Relaxed structures: Pmc21 ScAlN2(100) [wurtzite (11-20)] on Fd-3m MgAl2O4(111)

2 cells of ScAlN2(100) on 2 of MgAl2O4(111), with [010] along [1-10]; the film is strained by +0.1% and −3.6% in the plane and +2.1% along its normal. The learned potential PET-MAD placed the film on the substrate, for up to three pairs of terminations. DFT then relaxed up to 6 Å on each side of the interface, with the rest of the substrate held and the rest of the film rigid, and the same atoms of each slab alone.

The interface (56 Al, 16 Mg, 48 N, 64 O and 24 Sc atoms), relaxed in r2SCAN+rVV10:
208
Lattice="-2.8502 4.9368 0 -8.5507 -4.9368 0 0 0 51.2" pbc="T T F"
Al -5.713 3.282 6.551
Mg -5.799 -3.348 6.93
Mg -2.748 1.707 7.005
O -2.879 -0.136 7.333
O -4.407 2.514 7.339
O -4.177 -2.411 7.352
O -7.181 -2.414 7.631
O -8.531 -0.075 7.634
O -9.865 -2.407 7.676
O -5.688 0.008 7.667
O -2.866 4.926 7.66
Al -8.509 -3.26 8.531
Al -9.927 -0.804 8.531
Al -7.168 -0.848 8.501
Al -4.369 -0.79 8.638
Al -5.72 1.55 8.639
Al -1.313 -0.759 8.664
O -2.849 -1.643 9.426
O -8.523 -1.63 9.609
O -4.382 0.762 9.71
O -7.317 -4.224 9.758
O -5.647 -1.461 9.771
O -1.308 0.702 9.765
O -6.938 0.78 9.773
O -2.896 3.453 9.766
Mg -5.743 -3.316 10.339
Mg -2.808 1.669 10.389
Al -8.542 -4.932 10.941
Al -5.72 -0.011 10.962
Mg -8.552 -1.647 11.502
Mg -2.849 -1.645 11.454
O -8.551 -3.468 12.183
O -10.129 -0.734 12.183
O -6.972 -0.734 12.183
O -4.429 -0.734 12.183
O -1.272 -0.734 12.183
O -5.7 1.469 12.183
O -5.7 -3.291 12.308
O -2.85 1.646 12.308
Al -7.126 -4.114 13.284
Al -5.7 -1.646 13.284
Al -7.126 0.823 13.284
Al -4.275 0.823 13.284
Al -1.425 0.823 13.284
Al -2.85 3.291 13.284
O -5.7 0 14.26
O 0 0 14.26
O -6.972 -2.557 14.385
O -4.429 -2.557 14.385
O -8.551 0.177 14.385
O -2.85 0.177 14.385
O -4.122 2.38 14.385
O -1.578 2.38 14.385
Mg -8.551 -1.646 15.03
Mg -2.85 -1.646 15.03
Al -5.7 -3.291 15.612
Al -2.85 1.646 15.612
Mg -5.7 0 16.193
Mg 0 0 16.193
O -6.972 -4.026 16.838
O -5.701 -1.823 16.838
O -7.279 0.911 16.838
O -4.122 0.911 16.838
O -1.578 0.911 16.838
O -2.85 3.114 16.838
O -8.551 -1.646 16.963
O -2.85 -1.646 16.963
Al -7.126 -2.468 17.939
Al -4.275 -2.468 17.939
Al -8.551 0 17.939
Al -2.85 0 17.939
Al -4.275 2.468 17.939
Al -1.425 2.468 17.939
O -5.7 -3.291 18.915
O -2.85 1.646 18.915
O -8.551 -3.114 19.04
O -9.823 -0.911 19.04
O -7.279 -0.911 19.04
O -4.122 -0.911 19.04
O -1.578 -0.911 19.04
O -5.7 1.822 19.04
Mg -5.71 -0.007 19.657
Mg -8.545 -4.933 19.772
Al -8.556 -1.655 20.29
Al -2.829 -1.624 20.251
Mg -2.854 1.675 20.712
Mg -8.592 1.614 20.844
O -4.137 -2.361 21.436
O -7.31 -2.402 21.541
O -8.596 -0.216 21.514
O -4.404 2.555 21.514
O -2.833 -0.101 21.561
O -5.736 -0.024 21.602
O -9.902 -2.458 21.677
O -2.863 4.902 21.739
Al -5.737 1.683 22.518
Al -7.175 -0.824 22.588
Al -4.266 -0.847 22.552
Al -8.51 -3.333 22.792
Al -9.994 -0.827 22.794
Al -4.248 4.093 22.838
Mg -2.734 1.602 23.134
O -4.381 0.78 23.546
O -2.941 -1.696 23.585
O -8.464 -1.599 23.701
O -6.982 0.775 23.653
O -5.671 -1.399 23.76
O -10.092 0.716 23.765
O -2.881 3.338 23.798
O -1.269 0.723 23.853
Mg -5.772 -3.23 24.342
Al -5.591 0.161 24.674
Sc -0.049 0.025 25.713
Sc -8.306 -0.75 25.933
Sc -3.331 2.107 26.023
Sc -6.376 2.645 26.054
N -5.215 0.897 26.216
N -8.294 1.334 26.225
N -4.488 3.727 26.311
N -10.114 -1.469 26.366
N -8.327 -3.781 27.483
N -7.004 -1.199 27.513
Al -6.586 -3.033 27.591
Al -5.442 -0.168 27.737
Al -9.717 -2.585 27.829
N -4.021 -1.36 27.768
N -2.695 1.296 27.773
Al -2.347 -0.506 27.883
Sc -7.906 -0.59 29.331
Sc -11.024 0.021 29.3
N -5.585 0.767 29.407
N -8.792 1.349 29.377
Sc -3.728 1.917 29.41
Sc -6.925 2.384 29.403
N -9.744 -1.649 29.468
N -4.363 3.897 29.48
N -8.336 -3.855 31.08
Al -6.665 -3.019 31.081
Al -9.736 -2.646 31.08
N -4.06 -1.387 31.08
N -7.025 -1.205 31.08
Al -2.39 -0.551 31.081
Al -5.461 -0.177 31.08
N -2.75 1.263 31.08
N -9.83 -1.706 32.775
Sc -7.975 -0.589 32.776
Sc -11.13 -0.053 32.776
N -5.555 0.763 32.775
N -8.745 1.372 32.776
Sc -3.7 1.88 32.776
Sc -6.855 2.416 32.776
N -4.47 3.84 32.776
N -8.336 -3.855 34.471
Al -6.665 -3.019 34.472
Al -9.736 -2.646 34.471
N -4.06 -1.387 34.471
N -7.025 -1.205 34.471
Al -2.39 -0.551 34.472
Al -5.461 -0.177 34.471
N -2.75 1.263 34.471
N -9.83 -1.706 36.166
Sc -7.975 -0.589 36.167
Sc -11.13 -0.053 36.167
N -5.555 0.763 36.166
N -8.745 1.372 36.167
Sc -3.7 1.88 36.167
Sc -6.855 2.416 36.167
N -4.47 3.84 36.167
N -8.336 -3.855 37.862
Al -6.665 -3.019 37.863
Al -9.736 -2.646 37.861
N -4.06 -1.387 37.862
N -7.025 -1.205 37.862
Al -2.39 -0.551 37.863
Al -5.461 -0.177 37.861
N -2.75 1.263 37.862
N -9.83 -1.706 39.557
Sc -7.975 -0.589 39.558
Sc -11.13 -0.053 39.558
N -5.555 0.763 39.557
N -8.745 1.372 39.558
Sc -3.7 1.88 39.558
Sc -6.855 2.416 39.558
N -4.47 3.84 39.558
Al -6.676 -3.005 41.221
Al -9.731 -2.656 41.221
Al -2.401 -0.537 41.221
Al -5.455 -0.188 41.221
N -8.334 -3.875 41.27
N -4.058 -1.407 41.27
N -7.037 -1.187 41.271
N -2.762 1.281 41.271
N -9.788 -1.701 42.901
N -5.513 0.767 42.901
N -8.731 1.406 42.902
N -4.456 3.874 42.902
Sc -7.99 -0.548 42.985
Sc -11.107 -0.083 42.985
Sc -3.715 1.921 42.985
Sc -6.831 2.385 42.985
Al -9.7 -2.854 44.356
Al -6.835 -2.876 44.356
Al -5.424 -0.386 44.356
Al -2.56 -0.408 44.356
N -8.274 -3.884 44.66
N -3.999 -1.415 44.66
N -7.015 -1.128 44.662
N -2.74 1.341 44.662

The strained slab of Pmc21 ScAlN2(100) [wurtzite (11-20)] alone (24 Al, 48 N and 24 Sc atoms), relaxed in r2SCAN+rVV10:
96
Lattice="-2.8502 4.9368 0 -8.5507 -4.9368 0 0 0 32" pbc="T T F"
Sc -7.959 -0.57 6.673
Sc -11.108 -0.052 6.673
Sc -3.684 1.898 6.673
Sc -6.833 2.417 6.673
N -9.795 -1.582 6.799
N -5.52 0.887 6.799
N -8.627 1.332 6.799
N -4.352 3.8 6.799
N -8.334 -3.865 8.343
N -4.059 -1.397 8.343
N -7.024 -1.198 8.342
N -2.749 1.27 8.342
Al -6.642 -3.03 8.383
Al -9.73 -2.619 8.383
Al -2.367 -0.562 8.383
Al -5.455 -0.151 8.383
N -9.816 -1.702 10.087
Sc -7.973 -0.586 10.06
Sc -11.127 -0.056 10.061
N -5.541 0.766 10.087
N -8.739 1.374 10.087
Sc -3.698 1.883 10.06
Sc -6.852 2.412 10.061
N -4.464 3.843 10.087
N -8.346 -3.863 11.76
Al -6.675 -3.027 11.761
Al -9.746 -2.653 11.759
N -4.07 -1.395 11.76
N -7.035 -1.213 11.76
Al -2.4 -0.559 11.761
Al -5.471 -0.185 11.759
N -2.76 1.256 11.76
N -9.84 -1.713 13.455
Sc -7.985 -0.596 13.456
Sc -11.14 -0.06 13.456
N -5.565 0.755 13.455
N -8.755 1.364 13.455
Sc -3.71 1.872 13.456
Sc -6.865 2.408 13.456
N -4.48 3.833 13.455
N -8.346 -3.863 15.151
Al -6.675 -3.027 15.151
Al -9.746 -2.653 15.15
N -4.07 -1.395 15.151
N -7.035 -1.213 15.151
Al -2.4 -0.559 15.151
Al -5.471 -0.185 15.15
N -2.76 1.256 15.151
N -9.84 -1.713 16.846
Sc -7.985 -0.596 16.846
Sc -11.14 -0.06 16.847
N -5.565 0.755 16.846
N -8.755 1.364 16.846
Sc -3.71 1.872 16.846
Sc -6.865 2.408 16.847
N -4.48 3.833 16.846
N -8.346 -3.863 18.542
Al -6.675 -3.027 18.542
Al -9.746 -2.653 18.541
N -4.07 -1.395 18.542
N -7.035 -1.213 18.542
Al -2.4 -0.559 18.542
Al -5.471 -0.185 18.541
N -2.76 1.256 18.542
N -9.84 -1.713 20.236
Sc -7.985 -0.596 20.237
Sc -11.14 -0.06 20.238
N -5.565 0.755 20.236
N -8.755 1.364 20.237
Sc -3.71 1.872 20.237
Sc -6.865 2.408 20.238
N -4.48 3.833 20.237
Al -6.686 -3.013 21.901
Al -9.741 -2.664 21.901
Al -2.411 -0.545 21.901
Al -5.465 -0.196 21.901
N -8.344 -3.883 21.95
N -4.068 -1.415 21.95
N -7.048 -1.195 21.951
N -2.772 1.274 21.951
N -9.798 -1.709 23.58
N -5.522 0.759 23.58
N -8.741 1.398 23.581
N -4.466 3.866 23.581
Sc -8 -0.556 23.664
Sc -11.117 -0.091 23.665
Sc -3.725 1.913 23.664
Sc -6.841 2.377 23.665
Al -9.71 -2.862 25.035
Al -6.845 -2.884 25.036
Al -5.434 -0.394 25.035
Al -2.57 -0.416 25.036
N -8.284 -3.891 25.34
N -4.009 -1.423 25.34
N -7.025 -1.135 25.342
N -2.75 1.333 25.342

The interface (56 Al, 16 Mg, 48 N, 64 O and 24 Sc atoms), relaxed in r2SCAN+rVV10:
208
Lattice="-2.8502 4.9368 0 -8.5507 -4.9368 0 0 0 51.84" pbc="T T F"
Al -5.713 3.282 6.73
Mg -5.799 -3.348 7.109
Mg -2.748 1.707 7.183
O -4.177 -2.411 7.53
O -2.879 -0.136 7.512
O -4.407 2.514 7.518
O -7.181 -2.414 7.81
O -8.531 -0.075 7.813
O -5.688 0.008 7.846
O -2.866 4.926 7.839
O -9.865 -2.407 7.855
Al -8.509 -3.26 8.71
Al -9.927 -0.804 8.71
Al -7.168 -0.848 8.68
Al -4.369 -0.79 8.817
Al -1.313 -0.759 8.843
Al -5.72 1.55 8.819
O -2.849 -1.643 9.605
O -8.523 -1.63 9.788
O -7.317 -4.224 9.937
O -5.647 -1.461 9.95
O -1.308 0.702 9.944
O -4.382 0.762 9.889
O -2.896 3.453 9.945
O -6.938 0.78 9.952
Mg -5.743 -3.316 10.518
Mg -2.808 1.669 10.568
Al -8.542 -4.932 11.12
Al -5.72 -0.011 11.14
Mg -2.849 -1.645 11.633
Mg -8.552 -1.647 11.681
O -8.551 -3.468 12.362
O -10.129 -0.734 12.362
O -6.972 -0.734 12.362
O -4.429 -0.734 12.362
O -1.272 -0.734 12.362
O -5.7 1.469 12.362
O -5.7 -3.291 12.487
O -2.85 1.646 12.487
Al -7.126 -4.114 13.463
Al -5.7 -1.646 13.463
Al -7.126 0.823 13.463
Al -4.275 0.823 13.463
Al -1.425 0.823 13.463
Al -2.85 3.291 13.463
O -5.7 0 14.439
O 0 0 14.439
O -6.972 -2.557 14.564
O -4.429 -2.557 14.564
O -8.551 0.177 14.564
O -2.85 0.177 14.564
O -4.122 2.38 14.564
O -1.578 2.38 14.564
Mg -8.551 -1.646 15.209
Mg -2.85 -1.646 15.209
Al -5.7 -3.291 15.79
Al -2.85 1.646 15.79
Mg -5.7 0 16.372
Mg 0 0 16.372
O -6.972 -4.026 17.017
O -5.701 -1.823 17.017
O -7.279 0.911 17.017
O -4.122 0.911 17.017
O -1.578 0.911 17.017
O -2.85 3.114 17.017
O -8.551 -1.646 17.142
O -2.85 -1.646 17.142
Al -7.126 -2.468 18.118
Al -4.275 -2.468 18.118
Al -8.551 0 18.118
Al -2.85 0 18.118
Al -4.275 2.468 18.118
Al -1.425 2.468 18.118
O -5.7 -3.291 19.093
O -2.85 1.646 19.093
O -8.551 -3.114 19.219
O -9.823 -0.911 19.219
O -7.279 -0.911 19.219
O -4.122 -0.911 19.219
O -1.578 -0.911 19.219
O -5.7 1.822 19.219
Mg -2.857 4.928 19.839
Mg -5.686 0.008 19.893
Al -8.566 -1.617 20.43
Al -2.832 -1.631 20.443
Mg -8.557 1.637 21.02
Mg -2.838 1.673 21.044
O -9.797 -2.333 21.639
O -7.276 -2.346 21.644
O -4.433 2.56 21.65
O -4.136 -2.383 21.662
O -2.85 -0.16 21.66
O -8.555 -0.161 21.757
O -11.374 -0.017 21.756
O -5.678 0.023 21.872
Al -8.593 -3.342 22.601
Al -7.141 -0.847 22.746
Al -4.191 -0.832 22.763
Al -5.662 1.734 22.765
Al -10.04 -0.807 22.874
Al -1.41 -0.807 22.901
O -2.861 -1.641 23.732
O -7.34 -4.028 23.836
O -1.277 0.853 23.754
O -2.855 3.422 23.807
O -8.508 -1.672 23.859
O -5.668 -1.489 23.885
O -6.989 0.731 23.916
O -4.388 0.797 24.001
Mg -8.569 1.592 24.485
Mg -2.716 1.731 24.578
Al -5.707 -0.004 24.85
Al -8.335 -2.979 25.135
N -6.754 -3.022 26.302
N -1.258 1.96 26.335
N -2.882 -0.642 26.686
N -5.755 -0.145 26.658
Al -1.352 0.256 26.84
Al -5.517 -1.944 26.988
Al -4.134 0.499 27.188
Sc -2.038 2.918 28.123
Sc -7.205 -3.945 28.187
Sc -7.039 0.309 28.313
N -3.239 4.695 28.327
N -4.603 -2.59 28.431
N -4.001 1.764 28.424
Sc -5.459 3.208 28.37
N -8.828 -0.613 28.564
N -5.8 -0.186 29.924
N -7.112 -2.868 29.977
N -2.814 -0.494 30.004
Al -1.151 0.368 30.021
Al -4.163 0.779 30.043
N -1.503 2.178 29.991
Al -5.446 -2.029 30.051
Al -8.531 -1.683 30.076
Sc -7.023 -4.032 31.704
N -4.637 -2.608 31.703
Sc -2.747 -1.564 31.704
N -8.572 -0.748 31.702
N -0.362 -0.139 31.703
Sc -6.718 0.368 31.703
N -4.297 1.72 31.702
Sc -2.442 2.837 31.703
N -7.078 -2.898 33.398
Al -5.407 -2.062 33.399
Al -8.479 -1.689 33.398
N -2.803 -0.43 33.398
N -5.768 -0.248 33.398
Al -1.132 0.406 33.399
Al -4.204 0.78 33.398
N -1.492 2.22 33.398
Sc -7.023 -4.032 35.094
N -4.637 -2.608 35.094
Sc -2.747 -1.564 35.094
N -8.572 -0.748 35.093
N -0.362 -0.139 35.094
Sc -6.718 0.368 35.094
N -4.297 1.72 35.093
Sc -2.442 2.837 35.094
N -7.078 -2.898 36.789
Al -5.407 -2.062 36.79
Al -8.479 -1.689 36.789
N -2.803 -0.43 36.789
N -5.768 -0.248 36.789
Al -1.132 0.406 36.79
Al -4.204 0.78 36.789
N -1.492 2.22 36.789
Sc -7.023 -4.032 38.485
N -4.637 -2.608 38.485
Sc -2.747 -1.564 38.485
N -8.572 -0.748 38.484
N -0.362 -0.139 38.485
Sc -6.718 0.368 38.485
N -4.297 1.72 38.484
Sc -2.442 2.837 38.485
N -7.078 -2.898 40.18
Al -5.407 -2.062 40.181
Al -8.479 -1.689 40.18
N -2.803 -0.43 40.18
N -5.768 -0.248 40.18
Al -1.132 0.406 40.181
Al -4.204 0.78 40.18
N -1.492 2.22 40.18
Sc -7.015 -4.029 41.875
N -4.63 -2.603 41.855
Sc -2.74 -1.561 41.875
N -8.558 -0.741 41.853
N -0.355 -0.134 41.855
Sc -6.709 0.375 41.876
N -4.283 1.727 41.853
Sc -2.433 2.843 41.876
N -7.068 -2.901 43.603
Al -5.367 -2.065 43.567
Al -8.46 -1.644 43.567
N -2.793 -0.432 43.603
N -5.757 -0.23 43.605
Al -1.092 0.404 43.567
Al -4.185 0.824 43.567
N -1.482 2.238 43.605
N -8.539 -0.628 45.158
N -4.263 1.84 45.158
N -7.378 2.297 45.159
N -3.103 4.765 45.159
Sc -6.984 -4.025 45.281
Sc -2.708 -1.557 45.281
Sc -6.691 0.406 45.282
Sc -2.416 2.874 45.282

The strained slab of Pmc21 ScAlN2(100) [wurtzite (11-20)] alone (24 Al, 48 N and 24 Sc atoms), relaxed in r2SCAN+rVV10:
96
Lattice="-2.8502 4.9368 0 -8.5507 -4.9368 0 0 0 32" pbc="T T F"
N -6.99 -2.768 6.66
N -2.715 -0.3 6.66
N -5.731 -0.014 6.66
N -1.456 2.455 6.66
Al -5.544 -1.767 6.942
Al -8.416 -1.73 6.942
Al -4.141 0.738 6.942
Al -1.269 0.701 6.942
Sc -6.967 -3.903 8.335
Sc -2.692 -1.435 8.335
Sc -6.702 0.573 8.335
Sc -2.427 3.042 8.335
N -4.596 -2.413 8.419
N -8.501 -0.586 8.419
N -0.32 0.055 8.419
N -4.226 1.882 8.419
N -7.053 -2.763 10.056
Al -5.397 -1.89 10.094
Al -8.449 -1.543 10.093
N -2.778 -0.295 10.056
N -5.759 -0.072 10.055
Al -1.121 0.579 10.094
Al -4.174 0.925 10.093
N -1.483 2.396 10.055
Sc -6.994 -3.87 11.763
N -4.608 -2.445 11.763
Sc -2.718 -1.402 11.763
N -8.543 -0.586 11.762
N -0.333 0.023 11.763
Sc -6.689 0.531 11.763
N -4.268 1.882 11.762
Sc -2.413 2.999 11.763
N -7.049 -2.736 13.458
Al -5.378 -1.9 13.459
Al -8.45 -1.526 13.457
N -2.774 -0.268 13.458
N -5.739 -0.086 13.458
Al -1.103 0.568 13.459
Al -4.175 0.942 13.457
N -1.463 2.383 13.458
Sc -6.994 -3.87 15.154
N -4.608 -2.445 15.154
Sc -2.718 -1.402 15.154
N -8.543 -0.586 15.153
N -0.333 0.023 15.154
Sc -6.689 0.531 15.154
N -4.268 1.882 15.153
Sc -2.413 2.999 15.154
N -7.049 -2.736 16.849
Al -5.378 -1.9 16.85
Al -8.45 -1.526 16.848
N -2.774 -0.268 16.849
N -5.739 -0.086 16.849
Al -1.103 0.568 16.85
Al -4.175 0.942 16.848
N -1.463 2.383 16.849
Sc -6.994 -3.87 18.545
N -4.608 -2.445 18.545
Sc -2.718 -1.402 18.545
N -8.543 -0.586 18.544
N -0.333 0.023 18.545
Sc -6.689 0.531 18.545
N -4.268 1.882 18.544
Sc -2.413 2.999 18.545
N -7.049 -2.736 20.24
Al -5.378 -1.9 20.241
Al -8.45 -1.526 20.239
N -2.774 -0.268 20.24
N -5.739 -0.086 20.24
Al -1.103 0.568 20.241
Al -4.175 0.942 20.239
N -1.463 2.383 20.24
Sc -6.986 -3.867 21.934
N -4.601 -2.441 21.915
Sc -2.711 -1.398 21.934
N -8.529 -0.579 21.913
N -0.326 0.028 21.915
Sc -6.68 0.537 21.935
N -4.254 1.889 21.913
Sc -2.404 3.005 21.935
Al -5.338 -1.903 23.627
Al -8.431 -1.482 23.627
Al -1.063 0.566 23.627
Al -4.156 0.986 23.627
N -7.039 -2.738 23.663
N -2.764 -0.27 23.663
N -5.728 -0.068 23.664
N -1.453 2.4 23.664
N -4.499 -2.478 25.219
N -8.51 -0.466 25.217
N -0.224 -0.009 25.219
N -4.234 2.002 25.217
Sc -6.955 -3.863 25.341
Sc -2.679 -1.394 25.341
Sc -6.662 0.568 25.342
Sc -2.387 3.036 25.342
